Relaxed structures: Fm-3m Xe(100) on I4/mmm Sr4As2O(001)

5 cells of Xe(100) on 4 of Sr4As2O(001), with [031] along [010]; the film is strained by +0.0% and +0.0% in the plane and +0.5% along its normal. The learned potential PET-MAD placed the film on the substrate, for up to three pairs of terminations. DFT then relaxed up to 6 Å on each side of the interface, with the rest of the substrate held and the rest of the film rigid, and the same atoms of each slab alone.

The interface (As24O12Sr48Xe30), relaxed in r2SCAN+rVV10:
114
Lattice="9.6777 0 0 0 9.6777 0 0 0 56" pbc="T T F"
Sr 0.001 0.007 7.528
Sr 4.84 0.007 7.528
Sr 0.001 4.846 7.528
Sr 4.84 4.846 7.528
As 2.416 2.415 8.062
As 7.254 2.415 8.062
As 2.416 7.254 8.062
As 7.254 7.254 8.062
O 0 4.838 10.132
O 4.838 4.838 10.132
O 0 9.676 10.132
O 4.838 9.676 10.132
Sr 2.418 0 10.258
Sr 7.257 0 10.258
Sr 4.836 2.42 10.261
Sr 9.675 2.42 10.261
Sr 2.418 4.838 10.258
Sr 7.257 4.838 10.258
Sr 4.836 7.259 10.261
Sr 9.675 7.259 10.261
As 2.419 2.419 12.517
As 7.258 2.419 12.517
As 2.419 7.258 12.517
As 7.258 7.258 12.517
Sr 0 0 13.127
Sr 4.839 0 13.127
Sr 0 4.839 13.127
Sr 4.839 4.839 13.127
Sr 2.419 2.419 15.629
Sr 7.258 2.419 15.629
Sr 2.419 7.258 15.629
Sr 7.258 7.258 15.629
As 0 0 16.239
As 4.839 0 16.239
As 0 4.839 16.239
As 4.839 4.839 16.239
Sr 2.419 0 18.453
Sr 7.258 0 18.453
Sr 0 2.419 18.453
O 2.419 2.419 18.453
Sr 4.839 2.419 18.453
O 7.258 2.419 18.453
Sr 2.419 4.839 18.453
Sr 7.258 4.839 18.453
Sr 0 7.258 18.453
O 2.419 7.258 18.453
Sr 4.839 7.258 18.453
O 7.258 7.258 18.453
As 0 0 20.668
As 4.839 0 20.668
As 0 4.839 20.668
As 4.839 4.839 20.668
Sr 2.419 2.419 21.278
Sr 7.258 2.419 21.278
Sr 2.419 7.258 21.278
Sr 7.258 7.258 21.278
Sr 0 0 23.78
Sr 4.839 0 23.78
Sr 0 4.839 23.78
Sr 4.839 4.839 23.78
As 2.419 2.419 24.39
As 7.258 2.419 24.39
As 2.419 7.258 24.39
As 7.258 7.258 24.39
Sr 7.259 0.006 26.655
Sr 0.006 2.419 26.654
Sr 4.832 2.419 26.654
Sr 2.419 4.845 26.654
Sr 7.258 4.832 26.655
Sr 4.845 7.258 26.657
Sr 9.671 7.258 26.655
Sr 2.42 9.671 26.653
O 4.84 -0.001 26.786
O -0.001 4.838 26.786
O 4.839 4.839 26.787
O 0 9.676 26.785
As 2.419 2.419 28.842
As 7.258 2.419 28.854
As 2.42 7.258 28.854
As 7.259 7.258 28.866
Sr 4.841 4.837 29.359
Sr 9.676 4.841 29.358
Sr 0 9.675 29.357
Sr 4.84 9.676 29.358
Xe 8.291 0.519 32.855
Xe 6.263 4.363 32.872
Xe 0.457 6.303 32.856
Xe 4.453 8.279 32.872
Xe 2.42 2.41 33.083
Xe 5.366 1.487 36.011
Xe 9.182 3.44 35.998
Xe 3.434 5.345 35.995
Xe 7.295 7.31 35.979
Xe 1.484 9.192 35.981
Xe 8.274 0.505 39.07
Xe 2.467 2.441 39.07
Xe 6.338 4.377 39.07
Xe 0.531 6.312 39.07
Xe 4.402 8.248 39.07
Xe 5.37 1.473 42.146
Xe 9.241 3.409 42.146
Xe 3.435 5.344 42.146
Xe 7.306 7.28 42.146
Xe 1.499 9.216 42.146
Xe 8.265 0.508 45.269
Xe 2.459 2.443 45.269
Xe 6.33 4.379 45.269
Xe 0.523 6.314 45.269
Xe 4.394 8.25 45.269
Xe 5.358 1.477 48.416
Xe 9.229 3.412 48.416
Xe 3.423 5.348 48.416
Xe 7.294 7.283 48.416
Xe 1.487 9.219 48.416

The strained slab of Fm-3m Xe(100) alone (Xe30), relaxed in r2SCAN+rVV10:
30
Lattice="9.6777 0 0 0 9.6777 0 0 0 28.8" pbc="T T F"
Xe 8.277 0.504 6.581
Xe 2.468 2.436 6.598
Xe 6.341 4.375 6.574
Xe 0.532 6.313 6.578
Xe 4.412 8.237 6.591
Xe 7.297 7.271 9.75
Xe 5.365 1.471 9.751
Xe 9.23 3.406 9.752
Xe 3.42 5.345 9.756
Xe 1.491 9.21 9.753
Xe 8.279 0.509 12.881
Xe 2.473 2.445 12.881
Xe 6.344 4.38 12.881
Xe 0.537 6.316 12.881
Xe 4.408 8.252 12.881
Xe 5.376 1.477 15.957
Xe 9.247 3.413 15.957
Xe 3.441 5.348 15.957
Xe 7.312 7.284 15.957
Xe 1.505 9.219 15.957
Xe 8.271 0.511 19.08
Xe 2.465 2.447 19.08
Xe 6.336 4.382 19.08
Xe 0.529 6.318 19.08
Xe 4.4 8.254 19.08
Xe 5.364 1.48 22.227
Xe 9.235 3.416 22.227
Xe 3.429 5.352 22.227
Xe 7.3 7.287 22.227
Xe 1.493 9.223 22.227
